Relaxed structures: In0.5Al0.1875Ga0.3125As/In0.75Ga0.25As0.125P0.875 on InP(001)

Each layer is strained to the substrate's lattice, and an alloy is one quasirandom cell.

Bulk In0.75Ga0.25As0.125P0.875, strained in its (001) plane (2 As, 4 Ga, 12 In and 14 P atoms), relaxed in r2SCAN+rVV10:
32
Lattice="8.3226 0 0 0 8.3226 0 0 0 11.4031" pbc="T T T"
In 4.267 4.18 0.705
In 8.219 4.183 0.686
In 4.219 8.302 0.746
In 8.258 8.294 0.727
As 2.075 4.178 2.092
P 2.08 8.302 2.123
P 6.252 4.164 2.304
P 6.234 8.313 2.327
In 2.056 2.055 3.59
Ga 6.266 2.093 3.58
Ga 6.232 6.223 3.603
In 2.1 6.262 3.62
P 8.207 2.076 4.949
P 8.22 6.247 4.913
As 4.274 2.173 5.033
P 4.27 6.151 4.994
Ga 4.222 4.23 6.424
In 8.273 4.184 6.391
In 4.216 8.262 6.433
In 8.257 8.301 6.399
P 2.18 4.176 7.707
P 2.068 8.319 7.794
P 6.153 4.273 7.851
P 6.245 8.216 7.938
In 2.101 2.106 9.227
In 6.222 2.096 9.228
In 2.092 6.225 9.242
Ga 6.228 6.234 9.243
P 4.28 6.25 10.619
P 8.202 6.235 10.587
P 4.176 2.071 10.705
P 8.308 2.08 10.671

A superlattice of the two layers (4 Al, 28 As, 12 Ga, 32 In and 20 P atoms), relaxed in r2SCAN:
96
Lattice="8.3226 0 0 0 8.3226 0 0 0 34.6626" pbc="T T T"
Ga 4.226 4.225 0.694
In 8.26 4.175 0.713
In 8.237 8.309 0.735
In 4.235 8.269 0.772
As 2.191 4.176 2.067
As 2.065 0 2.205
As 6.128 4.261 2.245
As 6.249 8.23 2.41
In 2.128 2.131 3.7
In 2.109 6.205 3.716
Al 6.212 6.198 3.749
In 6.202 2.132 3.77
As 8.223 6.127 5.138
As 0.021 2.191 5.241
As 4.26 6.238 5.236
As 4.145 2.08 5.357
Ga 4.182 4.192 6.637
Ga 8.294 4.191 6.632
Ga 4.189 8.288 6.648
In 8.294 8.291 6.635
As 2.078 4.271 7.936
As 6.236 4.169 8.031
As 2.187 8.218 8.047
As 6.133 0.005 8.143
In 2.116 2.122 9.436
Ga 6.199 2.126 9.439
Al 2.117 6.205 9.426
Al 6.209 6.212 9.433
As 0.004 6.235 10.689
As 8.214 2.085 10.816
As 4.162 6.121 10.82
As 4.265 2.196 10.944
In 8.292 4.203 12.331
In 4.187 8.283 12.316
In 8.291 8.278 12.311
Ga 4.2 4.201 12.365
As 2.076 0.001 13.828
As 2.173 4.165 13.756
As 6.157 4.281 13.858
As 6.24 8.199 13.905
In 6.233 2.082 15.297
Al 6.224 6.239 15.345
In 2.098 2.102 15.363
In 2.102 6.225 15.367
As 8.204 6.243 16.777
As 4.284 6.255 16.822
As 4.197 2.065 16.895
As 8.295 2.071 16.874
In 4.274 4.176 18.392
In 8.212 4.186 18.372
In 4.221 8.303 18.447
In 8.257 8.289 18.428
As 2.075 4.171 19.762
P 2.081 8.302 19.811
P 6.253 4.164 19.989
P 6.235 8.309 20.018
In 2.059 2.057 21.267
Ga 6.271 2.092 21.259
Ga 6.233 6.218 21.284
In 2.102 6.253 21.29
P 8.21 2.074 22.618
P 8.223 6.243 22.579
As 4.275 2.173 22.698
P 4.269 6.146 22.66
In 8.275 4.182 24.049
Ga 4.221 4.229 24.084
In 4.214 8.262 24.084
In 8.258 8.298 24.057
P 2.18 4.173 25.353
P 2.07 8.317 25.44
P 6.153 4.27 25.498
P 6.243 8.214 25.583
In 2.103 2.105 26.863
In 6.222 2.094 26.864
In 2.093 6.223 26.878
Ga 6.226 6.231 26.878
P 4.278 6.247 28.245
P 8.203 6.232 28.208
P 4.175 2.073 28.333
P 8.31 2.082 28.294
In 4.264 4.181 29.729
In 8.221 4.184 29.706
In 8.26 8.292 29.735
In 4.218 8.3 29.762
As 2.073 4.18 31.112
P 2.076 8.297 31.127
P 6.254 4.165 31.311
P 6.239 8.314 31.322
In 2.051 2.047 32.588
Ga 6.271 2.088 32.567
Ga 6.238 6.23 32.592
In 2.094 6.269 32.631
P 8.2 2.071 33.938
P 8.208 6.251 33.917
As 4.278 2.157 34.005
P 4.281 6.169 33.977
